Relaxed point defects in BP (P63mc)

Each is one defect in a periodic cell, named by the atoms that it adds and removes. Nearby atoms may have rearranged, and its site needn't be the most stable one. Unless it was free, the lattice is the bulk crystal's, which may come from another functional.

Te in place of one P atom (B36P35Te, charge -1), loosely relaxed in HSE06:
72
Lattice="9.5742 0 0 4.7871 8.2915 0 0 0 10.5903" pbc="T T T"
B 3.182 1.841 0.013
B 6.39 1.842 0.016
B 4.786 4.604 0.024
B 7.983 4.604 0.008
B 11.159 4.604 0.009
B 6.38 7.365 0.01
B 9.571 7.374 0.016
B 12.769 7.368 0.015
P 3.225 1.835 2
P 6.355 1.844 1.994
Te 9.567 1.791 1.973
P 4.786 4.607 2.001
P 7.968 4.623 1.992
P 11.177 4.628 1.997
P 6.396 7.334 1.993
P 12.754 7.339 1.994
P 9.575 7.372 2
B 1.81 0.809 2.741
B 7.787 0.826 2.732
B 4.785 0.932 2.657
B 3.187 3.688 2.662
B 6.385 3.692 2.66
B 9.576 3.849 2.722
B 4.788 6.463 2.66
B 7.999 6.452 2.662
B 11.158 6.451 2.657
P 4.782 0.934 4.634
P 3.189 3.689 4.643
P 6.39 3.691 4.645
P 4.792 6.453 4.646
P 7.996 6.463 4.633
P 11.16 6.454 4.635
P 1.64 0.904 4.669
P 7.95 0.906 4.677
P 9.578 3.72 4.665
B 3.198 1.848 5.317
B 6.378 1.847 5.316
B 9.574 1.831 5.276
B 4.789 4.603 5.308
B 7.973 4.618 5.313
B 11.175 4.615 5.312
B 6.384 7.352 5.316
B 9.576 7.379 5.303
B 12.769 7.351 5.316
P 3.202 1.847 7.29
P 6.377 1.847 7.286
P 9.572 1.834 7.265
P 4.786 4.602 7.293
P 7.972 4.613 7.284
P 11.179 4.614 7.286
P 6.378 7.359 7.285
P 9.576 7.375 7.289
P 12.77 7.356 7.284
B 1.617 0.916 7.922
B 7.966 0.914 7.922
B 9.579 3.701 7.919
B 4.789 0.928 7.961
B 3.193 3.69 7.966
B 6.385 3.69 7.962
B 4.791 6.45 7.963
B 7.988 6.458 7.957
B 11.166 6.456 7.959
P 1.624 0.908 9.889
P 4.785 0.929 9.937
P 7.956 0.911 9.895
P 3.19 3.689 9.946
P 6.384 3.69 9.948
P 9.574 3.714 9.886
P 7.991 6.459 9.934
P 11.16 6.455 9.938
P 4.789 6.451 9.95
B 9.572 1.839 10.391

Ge in place of one B atom (B35GeP36, charge +1), loosely relaxed in r2SCAN:
72
Lattice="9.5742 0 0 4.7871 8.2915 0 0 0 10.5903" pbc="T T T"
B 3.231 1.837 0.004
B 6.354 1.845 0.002
Ge 9.586 1.851 0.014
B 7.96 4.631 0.004
B 11.188 4.639 0.004
B 6.396 7.336 0.005
B 12.758 7.339 0.002
B 9.58 7.371 0.001
P 3.198 1.839 1.987
P 6.386 1.841 1.986
P 4.79 4.604 1.974
P 7.982 4.609 1.988
P 11.173 4.61 1.988
P 6.389 7.367 1.988
P 9.58 7.371 1.98
P 12.769 7.369 1.986
P 9.58 1.843 2.211
B 4.796 0.92 2.648
B 3.199 3.687 2.64
B 6.387 3.689 2.641
B 4.794 6.447 2.64
B 7.99 6.454 2.648
B 11.175 6.454 2.648
B 1.628 0.907 2.693
B 7.963 0.909 2.692
B 9.58 3.718 2.695
P 4.794 0.922 4.626
P 3.197 3.686 4.622
P 6.387 3.688 4.621
P 4.793 6.447 4.621
P 7.987 6.452 4.626
P 11.176 6.451 4.626
P 1.617 0.913 4.661
P 7.971 0.914 4.661
P 9.58 3.706 4.662
B 3.205 1.845 5.292
B 6.376 1.847 5.291
B 9.579 1.842 5.305
B 4.789 4.604 5.286
B 7.972 4.614 5.291
B 11.181 4.613 5.292
B 6.388 7.356 5.29
B 9.578 7.37 5.293
B 12.769 7.357 5.29
P 3.21 1.846 7.26
P 6.374 1.848 7.259
P 9.58 1.843 7.29
P 4.79 4.604 7.27
P 7.97 4.616 7.258
P 11.185 4.617 7.259
P 6.389 7.354 7.257
P 9.58 7.371 7.276
P 12.769 7.356 7.258
B 1.627 0.905 7.896
B 4.796 0.926 7.942
B 7.963 0.91 7.895
B 3.196 3.685 7.935
B 6.39 3.687 7.935
B 9.579 3.719 7.895
B 4.794 6.451 7.934
B 7.985 6.451 7.939
B 11.18 6.451 7.941
P 1.777 0.811 9.846
P 7.819 0.825 9.844
P 9.573 3.899 9.844
P 4.797 0.93 9.928
P 3.191 3.682 9.915
P 6.386 3.686 9.914
P 4.792 6.446 9.914
P 7.982 6.449 9.925
P 11.184 6.45 9.927
B 4.786 4.601 10.585

Ge in place of one B atom (B35GeP36, charge -1), loosely relaxed in r2SCAN:
72
Lattice="9.5742 0 0 4.7871 8.2915 0 0 0 10.5903" pbc="T T T"
B 3.225 1.84 0.004
B 6.361 1.848 -0.001
B 7.96 4.635 0.001
B 11.19 4.635 0.006
B 9.579 7.37 0
P 3.195 1.833 1.985
P 6.39 1.84 1.977
P 4.786 4.599 1.965
P 7.984 4.609 1.987
P 11.172 4.606 1.987
P 6.385 7.367 1.981
P 9.58 7.37 1.981
P 12.775 7.367 1.973
P 9.582 1.841 2.196
B 4.794 0.924 2.646
B 3.194 3.686 2.639
B 6.388 3.69 2.637
B 4.795 6.446 2.631
B 7.994 6.458 2.648
B 11.171 6.456 2.647
B 1.63 0.907 2.691
B 7.963 0.909 2.682
B 9.579 3.717 2.695
P 4.794 0.924 4.628
P 3.194 3.686 4.624
P 6.389 3.691 4.625
P 4.794 6.448 4.621
P 7.993 6.456 4.625
P 11.172 6.452 4.628
P 1.617 0.914 4.657
P 7.971 0.916 4.658
P 9.578 3.708 4.66
B 3.204 1.844 5.295
B 6.38 1.848 5.297
B 9.579 1.84 5.305
B 4.787 4.602 5.293
B 7.976 4.615 5.295
B 11.175 4.612 5.295
B 6.388 7.355 5.291
B 9.58 7.372 5.301
B 12.771 7.354 5.293
P 3.208 1.84 7.266
P 6.374 1.848 7.262
P 9.577 1.837 7.302
P 4.785 4.602 7.277
P 7.971 4.616 7.266
P 11.18 4.614 7.266
P 6.388 7.35 7.265
P 9.58 7.37 7.29
P 12.771 7.352 7.261
B 1.646 0.9 7.9
B 4.79 0.928 7.949
B 7.944 0.904 7.895
B 3.193 3.686 7.94
B 6.386 3.688 7.937
B 9.581 3.726 7.902
B 11.173 6.45 7.947
B 4.793 6.454 7.936
B 7.994 6.457 7.949
P 1.819 0.795 9.827
P 7.788 0.813 9.837
P 9.576 3.936 9.832
P 4.791 0.933 9.936
P 3.19 3.688 9.926
P 6.391 3.69 9.922
P 11.174 6.448 9.934
P 4.79 6.456 9.923
P 7.995 6.458 9.918
Ge 9.589 1.839 10.568
B 4.788 4.602 10.578
B 6.393 7.332 10.589
B 12.763 7.337 10.589

Ge in place of one B atom (B35GeP36, atomic moments summing to 0.3 μB), loosely relaxed in r2SCAN:
72
Lattice="9.5742 0 0 4.7871 8.2915 0 0 0 10.5903" pbc="T T T"
P 3.201 1.833 1.979
P 6.392 1.838 1.977
P 4.793 4.599 1.965
P 7.986 4.606 1.982
P 11.177 4.605 1.98
P 6.39 7.364 1.979
P 9.583 7.367 1.976
P 12.777 7.365 1.974
P 9.585 1.84 2.195
B 4.799 0.919 2.64
B 3.2 3.683 2.633
B 6.392 3.687 2.634
B 4.799 6.444 2.633
B 7.994 6.452 2.644
B 11.178 6.451 2.641
B 1.632 0.904 2.686
B 7.968 0.906 2.683
B 9.583 3.714 2.689
P 4.798 0.919 4.621
P 3.201 3.683 4.616
P 6.391 3.685 4.619
P 4.797 6.445 4.618
P 11.178 6.45 4.621
P 7.994 6.451 4.621
P 1.622 0.91 4.654
P 7.974 0.912 4.655
P 9.583 3.705 4.656
B 3.21 1.842 5.288
B 6.38 1.844 5.29
B 9.583 1.839 5.298
B 4.792 4.6 5.286
B 7.977 4.611 5.288
B 11.184 4.61 5.288
B 6.392 7.353 5.287
B 9.584 7.368 5.294
B 12.773 7.353 5.289
P 3.213 1.841 7.258
P 6.378 1.846 7.258
P 9.581 1.838 7.29
P 4.792 4.601 7.27
P 7.973 4.614 7.258
P 11.187 4.612 7.257
P 6.392 7.349 7.258
P 9.584 7.367 7.28
P 12.774 7.352 7.257
B 1.64 0.901 7.893
B 4.797 0.924 7.941
B 7.958 0.905 7.891
B 3.198 3.683 7.934
B 6.391 3.685 7.933
B 9.584 3.721 7.892
B 4.797 6.45 7.934
B 11.181 6.447 7.94
B 7.993 6.451 7.94
P 1.802 0.8 9.831
P 7.807 0.817 9.836
P 9.578 3.921 9.83
P 4.797 0.929 9.928
P 3.197 3.682 9.916
P 6.392 3.684 9.915
P 4.794 6.449 9.917
P 11.183 6.446 9.926
P 7.993 6.452 9.917
B 3.231 1.834 10.587
B 6.361 1.843 10.586
Ge 9.59 1.845 10.576
B 4.791 4.599 10.577
B 7.962 4.632 10.587
B 11.194 4.634 10.588
B 6.399 7.332 10.587
B 12.764 7.336 10.586
B 9.584 7.368 10.586

Ge in place of one B atom (B35GeP36, charge +1), relaxed in HSE06:
72
Lattice="9.5742 0 0 4.7871 8.2915 0 0 0 10.5903" pbc="T T T"
B 3.231 1.837 0.003
B 6.353 1.846 0.003
Ge 9.587 1.852 0.015
B 7.957 4.633 0.006
B 11.189 4.639 0.004
B 6.396 7.333 0.007
B 12.758 7.337 0.004
B 9.58 7.371 0.002
P 3.198 1.839 1.987
P 6.386 1.842 1.987
P 4.79 4.604 1.974
P 7.981 4.61 1.99
P 11.173 4.61 1.988
P 6.389 7.366 1.99
P 9.579 7.371 1.982
P 12.769 7.368 1.987
P 9.58 1.843 2.232
B 4.796 0.921 2.647
B 3.199 3.688 2.64
B 6.386 3.689 2.641
B 4.794 6.446 2.641
B 7.99 6.454 2.649
B 11.175 6.454 2.648
B 1.631 0.905 2.696
B 7.959 0.907 2.696
B 9.58 3.722 2.698
P 4.794 0.92 4.625
P 3.198 3.687 4.621
P 6.386 3.688 4.621
P 4.793 6.446 4.622
P 7.988 6.452 4.626
P 11.174 6.452 4.625
P 1.619 0.912 4.665
P 7.969 0.913 4.665
P 9.58 3.707 4.666
B 3.207 1.846 5.29
B 6.374 1.847 5.29
B 9.578 1.842 5.303
B 4.789 4.604 5.286
B 7.97 4.614 5.29
B 11.183 4.614 5.291
B 6.387 7.354 5.29
B 9.578 7.37 5.294
B 12.768 7.355 5.29
P 3.212 1.847 7.258
P 6.372 1.849 7.258
P 9.58 1.843 7.289
P 4.79 4.604 7.269
P 7.968 4.618 7.257
P 11.186 4.618 7.258
P 6.389 7.352 7.257
P 9.58 7.371 7.276
P 12.768 7.354 7.258
B 1.629 0.905 7.89
B 4.796 0.925 7.942
B 7.962 0.91 7.889
B 3.196 3.686 7.935
B 6.389 3.688 7.934
B 9.579 3.72 7.889
B 4.794 6.45 7.934
B 7.986 6.452 7.939
B 11.179 6.452 7.941
P 1.79 0.802 9.838
P 7.807 0.818 9.837
P 9.572 3.915 9.836
P 4.797 0.93 9.928
P 3.193 3.683 9.915
P 6.386 3.687 9.914
P 4.792 6.445 9.914
P 7.984 6.451 9.925
P 11.183 6.451 9.927
B 4.786 4.601 10.584

Ge in place of one B atom (B35GeP36, atomic moments summing to 0.3 μB), relaxed in HSE06:
72
Lattice="9.5742 0 0 4.7871 8.2915 0 0 0 10.5903" pbc="T T T"
B 11.195 4.635 0
P 3.201 1.834 1.98
P 6.392 1.838 1.976
P 4.792 4.599 1.964
P 7.985 4.606 1.982
P 11.177 4.606 1.982
P 6.389 7.364 1.979
P 9.583 7.367 1.975
P 12.777 7.365 1.974
P 9.584 1.84 2.214
B 4.799 0.919 2.641
B 3.201 3.684 2.634
B 6.391 3.686 2.634
B 4.798 6.443 2.632
B 7.995 6.453 2.644
B 11.178 6.452 2.642
B 1.635 0.902 2.69
B 7.965 0.905 2.686
B 9.583 3.718 2.693
P 4.798 0.918 4.62
P 3.201 3.683 4.616
P 6.391 3.685 4.618
P 4.797 6.444 4.616
P 11.177 6.449 4.621
P 7.994 6.451 4.621
P 1.622 0.909 4.658
P 7.973 0.911 4.658
P 9.583 3.705 4.66
B 3.211 1.843 5.288
B 6.379 1.845 5.289
B 9.582 1.838 5.3
B 4.792 4.6 5.286
B 7.975 4.611 5.288
B 11.185 4.611 5.288
B 6.391 7.351 5.287
B 9.583 7.368 5.294
B 12.773 7.352 5.288
P 3.215 1.841 7.258
P 6.376 1.847 7.257
P 9.581 1.837 7.29
P 4.792 4.601 7.27
P 7.972 4.615 7.257
P 11.188 4.615 7.257
P 6.392 7.347 7.257
P 9.584 7.368 7.279
P 12.774 7.35 7.257
B 1.642 0.9 7.888
B 4.797 0.923 7.942
B 7.957 0.904 7.886
B 3.198 3.683 7.934
B 6.391 3.686 7.932
B 9.584 3.722 7.888
B 4.798 6.449 7.933
B 11.179 6.448 7.94
B 7.996 6.453 7.94
P 1.816 0.792 9.823
P 7.794 0.808 9.83
P 9.578 3.936 9.823
P 4.796 0.928 9.926
P 3.196 3.683 9.916
P 6.393 3.685 9.914
P 4.795 6.449 9.915
P 11.181 6.446 9.925
P 7.997 6.455 9.915
B 3.232 1.836 10.588
B 6.36 1.845 10.586
Ge 9.591 1.844 10.578
B 4.792 4.6 10.576
B 7.96 4.634 10.589
B 6.398 7.329 10.588
B 12.765 7.333 10.587
B 9.584 7.369 10.586

Ge in place of one B atom (B35GeP36, charge -1), relaxed in HSE06:
72
Lattice="9.5742 0 0 4.7871 8.2915 0 0 0 10.5903" pbc="T T T"
B 3.224 1.841 0.003
B 6.36 1.849 -0.001
B 7.958 4.639 0.002
B 11.19 4.635 0.007
B 12.764 7.334 0
B 9.581 7.374 0
P 3.195 1.834 1.984
P 6.39 1.842 1.976
P 4.786 4.6 1.964
P 7.983 4.609 1.986
P 11.173 4.608 1.987
P 6.383 7.368 1.979
P 9.58 7.371 1.98
P 12.777 7.367 1.971
P 9.58 1.841 2.21
B 4.794 0.924 2.645
B 3.194 3.686 2.639
B 6.388 3.69 2.637
B 4.795 6.445 2.633
B 7.994 6.458 2.649
B 11.172 6.456 2.647
B 1.632 0.905 2.694
B 7.961 0.907 2.687
B 9.579 3.719 2.699
P 4.793 0.922 4.626
P 3.196 3.686 4.622
P 6.388 3.689 4.624
P 4.793 6.446 4.621
P 7.994 6.456 4.625
P 11.17 6.452 4.627
P 1.619 0.911 4.661
P 7.97 0.914 4.663
P 9.577 3.708 4.665
B 3.205 1.846 5.295
B 6.378 1.849 5.297
B 9.578 1.838 5.306
B 4.787 4.602 5.294
B 7.972 4.614 5.296
B 11.178 4.612 5.295
B 6.387 7.352 5.293
B 9.58 7.372 5.303
B 12.77 7.352 5.295
P 3.211 1.841 7.266
P 9.575 1.836 7.301
P 6.372 1.85 7.263
P 4.785 4.602 7.277
P 7.969 4.617 7.267
P 11.182 4.616 7.266
P 6.387 7.348 7.265
P 9.581 7.372 7.29
P 12.772 7.351 7.263
B 1.648 0.899 7.895
B 7.942 0.903 7.891
B 3.192 3.685 7.941
B 6.385 3.689 7.938
B 9.58 3.727 7.897
B 11.171 6.45 7.948
B 4.793 6.453 7.938
B 7.997 6.458 7.949
B 4.789 0.927 7.951
P 1.834 0.785 9.817
P 7.775 0.804 9.83
P 9.575 3.954 9.822
P 4.787 0.934 9.935
P 3.191 3.688 9.925
P 6.393 3.69 9.922
P 11.17 6.447 9.932
P 4.792 6.456 9.923
P 8.001 6.462 9.915
Ge 9.588 1.836 10.566
B 4.789 4.603 10.578
B 6.394 7.33 10.589

Se in place of one P atom (B70P69Se, charge +1), loosely relaxed in r2SCAN:
140
Lattice="9.5742 5.5277 -5.2952 3.1914 11.0553 5.2952 11.1699 -2.7638 5.2952" pbc="T T T"
P 7.965 4.576 -3.316
P 11.181 4.58 -3.318
Se 9.571 7.365 -3.314
B 6.367 3.675 -2.64
B 9.575 3.682 -2.645
B 7.885 6.396 -2.617
B 11.26 6.398 -2.617
P 1.613 0.91 -0.683
P 6.38 3.679 -0.66
P 9.574 3.68 -0.666
P 12.768 3.68 -0.663
P 15.952 3.68 -0.668
P 14.366 6.447 -0.662
P 12.769 9.214 -0.663
P 11.172 11.979 -0.662
P 7.965 6.44 -0.648
P 11.182 6.441 -0.648
P 9.575 9.224 -0.648
B 3.195 1.842 -0.002
B 6.383 1.838 0.003
B 9.573 1.84 -0.002
B 12.765 1.84 0
B 4.785 4.606 0.002
B 7.977 4.597 0.005
B 11.169 4.598 0.004
B 14.36 4.605 0.002
B 17.546 4.607 -0.004
B 6.374 7.374 0.005
B 9.571 7.368 -0.009
B 12.771 7.373 0.005
B 15.958 7.371 0.002
B 7.971 10.137 0.004
B 11.175 10.138 0.005
B 14.362 10.135 0.003
B 12.767 12.899 0.002
P 4.793 -0.925 1.978
P 3.221 1.848 1.978
P 6.389 1.84 1.983
P 9.573 1.842 1.977
P 12.765 1.843 1.978
P 15.949 1.838 1.98
P 1.614 4.629 1.979
P 4.792 4.609 1.982
P 7.976 4.602 1.984
P 11.169 4.602 1.983
P 14.355 4.607 1.982
P 17.519 4.611 1.977
P 6.379 7.37 1.984
P 9.575 7.37 1.983
P 12.77 7.372 1.983
P 15.953 7.374 1.981
P 19.132 7.391 1.976
P 7.975 10.134 1.982
P 11.174 10.137 1.984
P 14.363 10.134 1.983
P 17.552 10.138 1.98
P 9.571 12.892 1.982
P 12.767 12.893 1.981
P 15.96 12.893 1.98
B 7.983 0.918 2.646
B 11.17 0.924 2.637
B 14.356 0.918 2.648
B 9.574 3.683 2.647
B 12.764 3.683 2.649
B 7.977 6.448 2.643
B 11.174 6.447 2.642
B 14.363 6.449 2.649
B 17.551 6.452 2.649
B 6.381 9.213 2.647
B 9.575 9.216 2.642
B 12.768 9.214 2.648
B 15.96 9.216 2.649
B 7.976 11.975 2.649
B 11.17 11.978 2.649
B 14.365 11.977 2.649
B 17.556 11.978 2.649
B 4.802 0.915 2.654
B 3.196 3.688 2.653
B 6.383 3.682 2.651
B 15.941 3.677 2.654
B 4.785 6.451 2.652
B 20.745 6.55 2.678
B 19.149 9.227 2.652
B 15.971 14.732 2.652
P 9.556 -1.855 4.612
P 7.978 0.921 4.626
P 11.171 0.938 4.614
P 14.362 0.921 4.628
P 6.384 3.685 4.631
P 9.573 3.688 4.627
P 12.765 3.688 4.629
P 15.951 3.685 4.634
P 4.788 6.448 4.631
P 7.981 6.449 4.625
P 11.169 6.45 4.623
P 14.36 6.448 4.628
P 17.55 6.45 4.628
P 3.191 9.21 4.626
P 6.386 9.209 4.626
P 9.575 9.209 4.624
P 12.766 9.212 4.627
P 15.956 9.213 4.629
P 19.146 9.215 4.632
P 7.982 11.972 4.628
P 11.17 11.974 4.628
P 14.362 11.974 4.629
P 17.551 11.974 4.628
P 20.74 11.973 4.627
B 11.167 -0.924 5.188
B 9.571 1.844 5.292
B 12.767 1.845 5.294
B 7.977 4.608 5.295
B 11.168 4.608 5.293
B 14.358 4.609 5.299
B 6.383 7.368 5.295
B 9.573 7.37 5.293
B 12.763 7.37 5.291
B 15.954 7.371 5.293
B 4.787 10.129 5.292
B 7.979 10.131 5.293
B 11.168 10.132 5.291
B 14.359 10.133 5.294
B 17.55 10.135 5.295
B 20.743 10.134 5.298
B 19.145 12.896 5.296
B 22.337 12.892 5.294
P 11.17 4.612 7.273
P 14.363 4.613 7.278
P 9.574 7.37 7.273
P 12.764 7.368 7.27
P 15.956 7.369 7.272
P 11.167 10.133 7.27
P 14.36 10.133 7.273
P 17.553 10.133 7.273
B 12.767 3.701 7.949
B 11.17 6.452 7.942
B 14.361 6.455 7.941
B 9.577 9.211 7.942
B 12.762 9.211 7.93
B 15.959 9.211 7.931

Se in place of one P atom (B70P69Se, atomic moments summing to 0.1 μB), relaxed in r2SCAN:
140
Lattice="9.5742 5.5277 -5.2952 3.1914 11.0553 5.2952 11.1699 -2.7638 5.2952" pbc="T T T"
P 7.968 4.58 -3.321
P 11.175 4.58 -3.322
Se 9.573 7.368 -3.327
B 6.371 3.673 -2.644
B 9.571 3.681 -2.641
B 7.883 6.395 -2.61
B 11.259 6.394 -2.611
P 1.613 0.91 -0.686
P 6.379 3.679 -0.668
P 9.572 3.683 -0.667
P 12.765 3.681 -0.669
P 15.951 3.68 -0.673
P 14.363 6.446 -0.668
P 12.766 9.213 -0.665
P 11.17 11.979 -0.669
P 7.962 6.439 -0.649
P 11.182 6.442 -0.649
P 9.573 9.225 -0.649
B 3.195 1.843 -0.001
B 6.383 1.839 0.001
B 9.573 1.842 0
B 12.765 1.841 -0.001
B 4.786 4.604 0.003
B 7.975 4.598 0.007
B 11.168 4.599 0.007
B 14.358 4.604 0.001
B 17.546 4.607 -0.002
B 6.371 7.371 0.008
B 9.571 7.37 -0.008
B 12.772 7.373 0.008
B 15.956 7.369 0.002
B 7.97 10.137 0.006
B 11.174 10.14 0.008
B 14.361 10.133 0.003
B 12.765 12.898 0.002
P 4.79 -0.926 1.977
P 3.218 1.847 1.975
P 6.39 1.84 1.977
P 9.573 1.844 1.974
P 12.767 1.844 1.973
P 15.953 1.838 1.976
P 1.613 4.624 1.975
P 4.793 4.607 1.979
P 7.979 4.603 1.981
P 11.167 4.606 1.98
P 14.352 4.607 1.976
P 17.522 4.609 1.974
P 6.381 7.369 1.981
P 9.573 7.37 1.976
P 12.765 7.372 1.981
P 15.951 7.37 1.977
P 19.128 7.387 1.974
P 7.976 10.13 1.98
P 11.17 10.133 1.982
P 14.36 10.131 1.979
P 17.548 10.137 1.978
P 9.571 12.889 1.976
P 12.765 12.893 1.977
P 15.958 12.89 1.977
B 7.982 0.919 2.646
B 11.17 0.926 2.636
B 14.358 0.918 2.647
B 9.573 3.685 2.649
B 12.761 3.684 2.648
B 7.976 6.447 2.648
B 11.168 6.449 2.648
B 6.381 9.21 2.649
B 9.573 9.212 2.648
B 7.976 11.972 2.648
B 11.167 11.976 2.65
B 14.361 11.974 2.65
B 17.553 11.976 2.649
B 4.802 0.915 2.652
B 3.197 3.687 2.655
B 6.385 3.682 2.651
B 15.939 3.678 2.653
B 4.785 6.449 2.652
B 14.358 6.447 2.65
B 17.546 6.448 2.655
B 20.741 6.552 2.683
B 12.764 9.213 2.652
B 15.956 9.212 2.651
B 19.144 9.224 2.651
B 15.965 14.73 2.651
P 9.556 -1.852 4.608
P 7.976 0.92 4.622
P 11.169 0.941 4.608
P 14.362 0.921 4.623
P 6.382 3.682 4.627
P 9.573 3.687 4.623
P 12.763 3.688 4.623
P 15.949 3.682 4.628
P 4.785 6.446 4.627
P 7.978 6.446 4.625
P 11.168 6.449 4.624
P 14.358 6.448 4.625
P 17.549 6.446 4.629
P 3.19 9.21 4.623
P 6.384 9.207 4.624
P 9.573 9.21 4.625
P 12.765 9.213 4.627
P 15.956 9.211 4.626
P 19.146 9.212 4.626
P 7.981 11.971 4.623
P 11.17 11.974 4.624
P 14.361 11.976 4.625
P 17.55 11.973 4.625
P 20.74 11.973 4.622
B 11.169 -0.92 5.189
B 9.569 1.845 5.294
B 12.767 1.845 5.294
B 7.976 4.605 5.297
B 11.168 4.608 5.297
B 14.356 4.608 5.298
B 6.38 7.366 5.296
B 9.573 7.369 5.295
B 12.763 7.371 5.295
B 15.953 7.368 5.295
B 4.786 10.129 5.293
B 7.977 10.131 5.295
B 11.168 10.134 5.295
B 14.361 10.134 5.294
B 17.551 10.133 5.295
B 20.742 10.133 5.296
B 19.146 12.895 5.295
B 22.338 12.895 5.293
P 11.169 4.609 7.273
P 14.365 4.612 7.273
P 9.573 7.368 7.271
P 12.764 7.369 7.269
P 15.958 7.368 7.269
P 11.167 10.133 7.269
P 14.361 10.134 7.269
P 17.555 10.132 7.269
B 12.768 3.698 7.946
B 11.168 6.451 7.941
B 14.361 6.453 7.942
B 9.575 9.209 7.942
B 12.762 9.212 7.931
B 15.96 9.211 7.932

Se in place of one P atom (B36P35Se, atomic moments summing to 0.3 μB), relaxed in HSE06:
72
Lattice="9.5742 0 0 4.7871 8.2915 0 0 0 10.5903" pbc="T T T"
B 6.384 1.844 0.004
B 4.787 4.607 0.002
B 12.767 7.371 0.002
P 3.204 1.843 1.976
P 6.361 1.84 1.987
Se 9.602 1.849 1.976
P 4.786 4.605 1.984
P 7.971 4.617 1.976
P 11.178 4.614 1.974
P 6.392 7.355 1.976
P 9.58 7.374 1.979
P 12.754 7.355 1.985
B 4.792 0.932 2.648
B 3.196 3.687 2.648
B 6.383 3.685 2.648
B 11.178 6.45 2.648
B 4.787 6.455 2.648
B 7.989 6.455 2.648
B 7.825 0.845 2.702
B 1.702 0.881 2.671
B 9.585 3.785 2.669
P 1.616 0.921 4.64
P 4.799 0.931 4.625
P 7.956 0.914 4.638
P 3.196 3.69 4.628
P 6.386 3.689 4.629
P 9.581 3.701 4.64
P 4.79 6.454 4.629
P 7.988 6.455 4.63
P 11.179 6.457 4.627
B 3.198 1.845 5.295
B 6.381 1.848 5.3
B 9.578 1.843 5.271
B 4.788 4.608 5.291
B 7.977 4.611 5.293
B 11.175 4.61 5.295
B 6.386 7.366 5.292
B 9.58 7.375 5.291
B 12.769 7.367 5.3
P 3.2 1.845 7.274
P 6.384 1.847 7.279
P 9.58 1.846 7.266
P 4.791 4.609 7.276
P 7.979 4.612 7.273
P 11.176 4.612 7.274
P 6.387 7.368 7.273
P 9.58 7.375 7.274
P 12.771 7.37 7.278
B 1.608 0.923 7.926
B 4.796 0.927 7.944
B 7.983 0.927 7.934
B 3.199 3.69 7.941
B 6.389 3.691 7.944
B 9.58 3.696 7.925
B 4.794 6.454 7.943
B 7.987 6.456 7.938
B 11.178 6.456 7.942
P 1.618 0.919 9.908
P 4.797 0.925 9.925
P 7.973 0.921 9.919
P 3.197 3.688 9.924
P 6.385 3.688 9.927
P 9.583 3.706 9.906
P 4.791 6.451 9.926
P 7.988 6.455 9.921
P 11.177 6.457 9.923
B 9.592 1.851 10.492
B 3.194 1.841 10.589
B 7.982 4.608 10.585
B 11.171 4.607 10.587
B 6.388 7.37 10.584
B 9.577 7.371 10.589

Se in place of one P atom (B36P35Se, charge -1), relaxed in HSE06:
72
Lattice="9.5742 0 0 4.7871 8.2915 0 0 0 10.5903" pbc="T T T"
B 3.206 1.837 0.002
B 6.399 1.842 0.014
B 4.797 4.603 0.012
B 7.996 4.606 0
B 11.181 4.606 -0.001
B 6.402 7.369 0.003
B 9.587 7.368 0.004
B 12.778 7.373 0.014
P 3.201 1.836 1.977
P 6.358 1.828 2
Se 9.631 1.854 1.952
P 4.789 4.599 1.994
P 7.983 4.608 1.98
P 11.178 4.604 1.975
P 12.75 7.341 2.002
P 6.397 7.356 1.983
P 9.591 7.37 1.985
B 4.792 0.934 2.645
B 6.39 3.674 2.649
B 11.191 6.43 2.648
B 8 6.452 2.645
B 1.697 0.891 2.661
B 3.2 3.681 2.65
B 9.601 3.77 2.658
B 4.789 6.452 2.654
B 7.654 0.734 2.793
P 1.621 0.921 4.64
P 4.82 0.928 4.614
P 7.939 0.893 4.639
P 3.205 3.685 4.629
P 6.394 3.682 4.631
P 9.592 3.689 4.635
P 4.797 6.451 4.635
P 8.001 6.453 4.629
P 11.196 6.463 4.618
B 3.209 1.835 5.293
B 6.39 1.845 5.315
B 9.591 1.838 5.273
B 4.796 4.603 5.295
B 7.988 4.607 5.289
B 11.179 4.608 5.291
B 6.397 7.364 5.294
B 9.593 7.374 5.288
B 12.779 7.363 5.317
P 3.207 1.84 7.27
P 6.393 1.846 7.288
P 9.595 1.845 7.261
P 4.8 4.605 7.282
P 7.99 4.609 7.271
P 11.185 4.607 7.268
P 6.396 7.364 7.275
P 9.591 7.371 7.273
P 12.784 7.364 7.287
B 1.618 0.919 7.926
B 4.807 0.925 7.947
B 7.994 0.924 7.94
B 3.206 3.685 7.945
B 9.591 3.694 7.925
B 7.998 6.452 7.941
B 11.189 6.452 7.947
B 6.399 3.69 7.953
B 4.803 6.45 7.957
P 1.636 0.918 9.903
P 4.813 0.923 9.927
P 7.991 0.922 9.928
P 3.207 3.684 9.928
P 6.396 3.685 9.937
P 9.599 3.707 9.902
P 4.801 6.45 9.941
P 7.999 6.453 9.925
P 11.19 6.46 9.927
B 9.627 1.859 10.491
